Relaxed crystal structures

Au3Ga5Al (P3m1), relaxed in r2SCAN:
{"group": "P3m1", "cell": {"a": 4.299, "c": 10.519}, "sites": [["Au", "1a", 0, 0, 0.002], ["Au", "1c", "2/3", "1/3", 0.3294], ["Au", "1b", "1/3", "2/3", 0.6636], ["Al", "1a", 0, 0, 0.25], ["Ga", "1a", 0, 0, 0.7495], ["Ga", "1c", "2/3", "1/3", 0.5809], ["Ga", "1c", "2/3", "1/3", 0.0821], ["Ga", "1b", "1/3", "2/3", 0.9146], ["Ga", "1b", "1/3", "2/3", 0.4123]]}

Au2Ga3Al (P4/nmm), relaxed in r2SCAN:
{"group": "P4/nmm", "origin": 2, "cell": {"a": 4.304, "c": 12.056}, "sites": [["Al", "2a", 0.75, 0.25, 0], ["Ga", "2b", 0.75, 0.25, 0.5], ["Ga", "4f", 0.75, 0.25, 0.2472], ["Au", "2c", 0.25, 0.25, 0.1179], ["Au", "2c", 0.25, 0.25, 0.626]]}

Au2ZnGa3 (P4/nmm), relaxed in r2SCAN:
{"group": "P4/nmm", "origin": 2, "cell": {"a": 4.319, "c": 12.022}, "sites": [["Zn", "2a", 0.75, 0.25, 0], ["Ga", "2b", 0.75, 0.25, 0.5], ["Ga", "4f", 0.75, 0.25, 0.2471], ["Au", "2c", 0.25, 0.25, 0.1241], ["Au", "2c", 0.25, 0.25, 0.6271]]}

Au4ZnGa7 (P-43m), relaxed in r2SCAN:
{"group": "P-43m", "cell": {"a": 6.095}, "sites": [["Zn", "1a", 0, 0, 0], ["Ga", "1b", 0.5, 0.5, 0.5], ["Ga", "3c", 0, 0.5, 0.5], ["Ga", "3d", 0.5, 0, 0], ["Au", "4e", 0.2495, 0.2495, 0.2495]]}

CuAuGa2Al2 (P4mm), relaxed in r2SCAN:
{"group": "P4mm", "cell": {"a": 4.14, "c": 5.959}, "sites": [["Al", "2c", 0.5, 0, 0], ["Au", "1a", 0, 0, 0.2568], ["Ga", "2c", 0.5, 0, 0.5369], ["Cu", "1b", 0.5, 0.5, 0.7706]]}

CuAuGa2Al2 (R-3m), relaxed in r2SCAN:
{"group": "R-3m", "cell": {"a": 4.146, "c": 20.505}, "sites": [["Au", "3a", 0, 0, 0], ["Cu", "3b", 0, 0, 0.5], ["Ga", "6c", 0, 0, 0.1291], ["Al", "6c", 0, 0, 0.3791]]}

AuGaAl (R-3m), relaxed in r2SCAN:
{"group": "R-3m", "cell": {"a": 4.258, "c": 20.989}, "sites": [["Au", "3a", 0, 0, 0], ["Au", "3b", 0, 0, 0.5], ["Ga", "6c", 0, 0, 0.1237], ["Al", "6c", 0, 0, 0.3747]]}

CuAuGa2Al2 (P4mm), relaxed in r2SCAN:
{"group": "P4mm", "cell": {"a": 4.173, "c": 11.709}, "sites": [["Al", "2c", 0.5, 0, 0], ["Au", "1a", 0, 0, 0.1307], ["Al", "2c", 0.5, 0, 0.2605], ["Au", "1b", 0.5, 0.5, 0.3891], ["Ga", "2c", 0.5, 0, 0.5273], ["Cu", "1a", 0, 0, 0.6444], ["Ga", "2c", 0.5, 0, 0.7637], ["Cu", "1b", 0.5, 0.5, 0.8817]]}

Au2Ga3Al (Pn-3m), relaxed in r2SCAN:
{"group": "Pn-3m", "origin": 2, "cell": {"a": 6.051}, "sites": [["Al", "2a", 0.25, 0.25, 0.25], ["Au", "4b", 0, 0, 0], ["Ga", "6d", 0.25, 0.75, 0.75]]}

PtAuZnGa3 (P4/nmm), relaxed in r2SCAN:
{"group": "P4/nmm", "origin": 2, "cell": {"a": 4.214, "c": 12.11}, "sites": [["Zn", "2a", 0.75, 0.25, 0], ["Ga", "2b", 0.75, 0.25, 0.5], ["Ga", "4f", 0.75, 0.25, 0.2566], ["Au", "2c", 0.25, 0.25, 0.1279], ["Pt", "2c", 0.25, 0.25, 0.6235]]}

Au3Ga4Al2 (P-3m1), relaxed in r2SCAN:
{"group": "P-3m1", "cell": {"a": 4.271, "c": 10.468}, "sites": [["Au", "1a", 0, 0, 0], ["Au", "2d", "2/3", "1/3", 0.3323], ["Al", "2c", 0, 0, 0.2505], ["Ga", "2d", "2/3", "1/3", 0.0843], ["Ga", "2d", "2/3", "1/3", 0.5844]]}

Au3Ga4Al2 (Immm), relaxed in r2SCAN:
{"group": "Immm", "cell": {"a": 4.24, "b": 12.885, "c": 6.086}, "sites": [["Au", "2a", 0, 0, 0], ["Au", "4g", 0, 0.3372, 0], ["Al", "4j", 0.5, 0, 0.2507], ["Ga", "8l", 0, 0.167, 0.2453]]}

Au2Ga3Al (C2221), relaxed in r2SCAN:
{"group": "C222_1", "cell": {"a": 11.566, "b": 6.139, "c": 6.055}, "sites": [["Au", "4a", 0.1252, 0, 0], ["Au", "4a", 0.375, 0, 0], ["Al", "4b", 0, 0.2521, 0.25], ["Ga", "4b", 0, 0.7524, 0.25], ["Ga", "8c", 0.2484, 0.3519, 0.1453]]}

Au2Ga3Al (P4/mmm), relaxed in r2SCAN:
{"group": "P4/mmm", "cell": {"a": 4.304, "c": 24.112}, "sites": [["Au", "1a", 0, 0, 0], ["Al", "4i", 0, 0.5, 0.0608], ["Au", "2h", 0.5, 0.5, 0.1204], ["Ga", "4i", 0, 0.5, 0.1846], ["Au", "2g", 0, 0, 0.2478], ["Ga", "4i", 0, 0.5, 0.3109], ["Au", "2h", 0.5, 0.5, 0.3739], ["Ga", "4i", 0, 0.5, 0.4369], ["Au", "1b", 0, 0, 0.5]]}
